Relaxed crystal structures

Mg2OF2 (P-3m1), relaxed in r2SCAN:
{"group": "P-3m1", "cell": {"a": 3.024, "c": 6.712}, "sites": [["Mg", "2d", "1/3", "2/3", 0.1806], ["O", "1a", 0, 0, 0], ["F", "2d", "2/3", "1/3", 0.3202]]}

Ca2OF2 (P-3m1), relaxed in r2SCAN:
{"group": "P-3m1", "cell": {"a": 3.603, "c": 12.098}, "sites": [["Ca", "1a", 0, 0, 0], ["Ca", "2d", "1/3", "2/3", 0.2208], ["Ca", "1b", 0, 0, 0.5], ["O", "2d", "2/3", "1/3", 0.1101], ["F", "2c", 0, 0, 0.2939], ["F", "2d", "1/3", "2/3", 0.4261]]}

Ba2OF2 (P-3m1), relaxed in r2SCAN:
{"group": "P-3m1", "cell": {"a": 4.172, "c": 6.721}, "sites": [["Ba", "2d", "1/3", "2/3", 0.2231], ["O", "1a", 0, 0, 0], ["F", "2d", "2/3", "1/3", 0.3733]]}
